Relaxed surfaces of Cs4I3CN (R3m)

Miller indices refer to the conventional cell with roughly a = 12.8 Å, c = 7.8 Å. A slab's termination, or an adsorbate's site, needn't be the most stable one. Unless it was free, the lattice is the bulk crystal's, which may come from another functional.

A (01-12) slab (3 C, 12 Cs, 9 I and 3 N atoms), relaxed in r2SCAN with the first 9 atoms held:
27
Lattice="7.8948 0 0 0 12.8851 0 0 0 26.0579" pbc="T T F"
I 0.017 3.265 11.926
I 0.017 9.62 11.926
Cs 3.875 2.955 12.059
Cs 3.875 9.93 12.059
N 2.409 0 13.028
Cs 6.579 6.443 13.654
Cs 6.947 0 13.772
I 2.726 6.443 13.768
C 2.801 0 14.132
I 2.525 3.265 8.189
I 2.525 9.621 8.189
Cs 6.399 3.486 8.346
Cs 6.399 9.399 8.346
N 6.318 6.443 9.563
Cs 1.556 0 9.905
I 5.521 0 10.019
Cs 1.732 6.443 10.055
C 5.374 6.443 10.256
I 5.142 3.182 15.687
I 5.142 9.703 15.687
Cs 1.118 3.416 15.754
Cs 1.118 9.469 15.754
N 7.674 6.443 16.828
Cs 4.125 0 17.297
C 0.857 6.443 17.289
Cs 4.448 6.443 17.38
I 0.28 0 17.499

A (01-12) slab (3 C, 12 Cs, 9 I and 3 N atoms), relaxed in r2SCAN with the first 9 atoms held:
27
Lattice="7.8948 0 0 0 12.8851 0 0 0 26.6182" pbc="T T F"
N 7.684 6.443 11.926
Cs 3.959 0 12.552
I 0.106 0 12.666
Cs 4.327 6.443 12.67
C 0.181 6.443 13.03
I 2.671 3.265 14.559
I 2.671 9.62 14.559
Cs 6.53 2.955 14.693
Cs 6.53 9.93 14.693
I 2.548 6.443 8.912
Cs 6.339 0 9.022
Cs 6.51 6.443 9.034
N 1.65 0 9.129
C 2.783 0 9.421
Cs 1.544 3.216 10.78
I 5.492 3.211 10.811
Cs 1.544 9.669 10.78
I 5.492 9.674 10.811
N 5.586 0 15.993
Cs 1.094 6.443 16.301
Cs 1.13 0 16.416
I 5.108 6.443 16.518
C 4.632 0 16.671
Cs 4.164 3.076 18.193
Cs 4.164 9.809 18.193
I 0.199 3.154 18.329
I 0.199 9.731 18.329

A (10-10) slab (3 C, 12 Cs, 9 I and 3 N atoms), relaxed in r2SCAN with the first 9 atoms held:
27
Lattice="7.9289 0 0 0 12.8851 0 0 0 25.6537" pbc="T T F"
Cs 1.253 6.443 11.91
N 4.553 6.443 11.91
C 5.725 6.443 11.91
I 5.357 0 11.96
Cs 1.488 0 12.217
Cs 4.131 3.488 13.616
Cs 4.131 9.397 13.616
I 0.071 3.265 13.744
I 0.071 9.62 13.744
I 7.73 6.443 8.21
Cs 3.718 0 8.29
N 7.009 0 8.385
Cs 3.886 6.443 8.551
C 0.21 0 8.69
Cs 6.955 3.007 9.915
Cs 6.955 9.878 9.915
I 2.894 3.19 10.005
I 2.894 9.696 10.005
C 2.655 0 15.482
Cs 6.29 0 15.658
I 2.523 6.443 15.736
Cs 6.495 6.443 15.679
N 1.667 0 16.112
Cs 1.614 2.98 17.331
Cs 1.614 9.905 17.331
I 5.514 3.214 17.476
I 5.514 9.671 17.476

A (21-31) slab (3 C, 12 Cs, 9 I and 3 N atoms), relaxed in r2SCAN with the first 9 atoms held:
27
Lattice="7.8948 0 0 0.0342 12.9269 0 0 0 26.1087" pbc="T T F"
N 5.063 12.356 11.914
Cs 1.673 0.074 12.285
I 5.291 6.578 12.257
C 5.422 0.387 12.464
Cs 1.255 6.539 12.593
Cs 6.53 10.043 13.992
Cs 6.579 3.211 14.088
I 2.726 3.31 14.144
I 2.671 9.773 14.195
I 2.818 0.167 8.55
Cs 7.084 6.563 8.716
C 3.437 6.618 8.813
Cs 6.639 0.061 8.917
N 2.375 6.536 9.302
Cs 3.686 3.573 10.295
Cs 3.795 9.674 10.338
I 7.72 3.281 10.428
I 7.849 9.804 10.424
N 7.767 5.982 15.66
Cs 4.457 6.505 16.014
I 0.243 0.096 16.053
Cs 4.221 0.126 16.066
C 0.63 6.637 16.267
Cs 1.008 3.523 17.693
Cs 1.196 9.6 17.746
I 5.208 9.75 17.835
I 5 3.319 17.996

A (11-23) slab (5 C, 20 Cs, 15 I and 5 N atoms), relaxed in r2SCAN with the first 16 atoms held:
45
Lattice="7.8948 0 0 2.6202 19.6854 0 0 0 28.5727" pbc="T T F"
Cs 6.495 15.681 12.031
C 5.422 5.538 12.182
Cs 9.199 11.954 12.935
I 5.346 11.933 13.047
I 7.912 2.128 13.08
Cs 3.875 1.798 13.152
N 5.029 18.399 13.543
I 7.912 8.368 14.286
Cs 9.568 18.257 14.274
Cs 3.875 8.647 14.476
C 5.422 18.189 14.627
Cs 6.579 4.92 15.38
I 2.726 4.898 15.492
I 7.912 14.779 15.526
Cs 3.875 14.449 15.597
N 2.409 11.364 15.988
I 4.824 16.065 8.059
Cs 8.722 15.883 8.38
I 2.492 2.87 9.42
Cs 4.154 12.657 9.514
Cs 6.371 3.087 9.665
C 7.457 12.203 9.782
N 7.742 13.336 9.872
Cs 4.127 18.976 10.473
I 2.78 9.136 10.588
I 8.086 19 10.566
Cs 6.69 8.953 10.673
N 6.326 5.754 11.469
Cs 1.769 5.637 11.868
I 2.643 15.413 11.915
Cs 6.95 11.238 16.681
I 5.085 1.314 16.764
Cs 1.07 1.543 16.872
C 3.044 11.352 16.974
Cs 6.515 17.534 17.739
Cs 1.135 7.423 18.023
I 5.155 7.75 18.008
I 2.649 17.564 17.959
N 7.67 4.289 18.516
C 0.851 4.195 18.969
Cs 4.441 4.197 19.044
Cs 9.413 14.022 19.103
I 5.484 14.103 19.227
Cs 4.398 10.672 20.169
I 8.423 10.491 20.279

A (31-42) slab (5 C, 20 Cs, 15 I and 5 N atoms), relaxed in r2SCAN with the first 15 atoms held:
45
Lattice="7.8948 0 0 -2.586 19.731 0 0 0 28.6442" pbc="T T F"
C 5.456 11.63 12.104
Cs 6.53 8.13 12.987
I 2.671 7.827 13.136
I 5.326 17.749 13.069
Cs 1.289 17.648 13.391
N -0.211 3.757 13.822
Cs -1.282 14.097 14.231
Cs 4.327 4.321 14.308
I 2.76 14.183 14.305
C 0.181 4.594 14.543
Cs 1.255 1.094 15.427
I 0.051 10.713 15.509
I 5.291 0.79 15.575
Cs 3.909 10.611 15.831
N -0.177 16.452 16.262
I 3.08 12.121 8.22
Cs -0.971 11.888 8.509
I 0.23 8.463 9.417
Cs 4.12 8.516 9.394
Cs -0.754 18.39 9.593
C 3.481 18.395 9.697
N 2.421 18.27 10.18
I 5.234 5.035 10.638
I -0.067 14.824 10.631
Cs 3.807 15.143 10.575
Cs 1.193 5.017 11.004
N 5.239 10.695 11.432
Cs 6.371 1.389 11.755
Cs 1.806 11.349 11.828
I 2.517 1.553 11.87
Cs 1.315 7.086 16.666
I 5.345 7.125 16.679
Cs 4.504 16.93 16.727
C 0.641 16.908 16.964
Cs 1.285 13.565 17.88
I 2.867 3.634 18.047
Cs 6.843 3.659 18.071
I 5.26 13.456 18.16
N 3.123 9.596 18.919
C 2.14 10.232 18.959
Cs 1.193 19.599 18.969
I 7.797 0.053 19.141
Cs 6.577 9.968 19.113
Cs 3.603 6.767 20.231
I -0.288 6.569 20.474
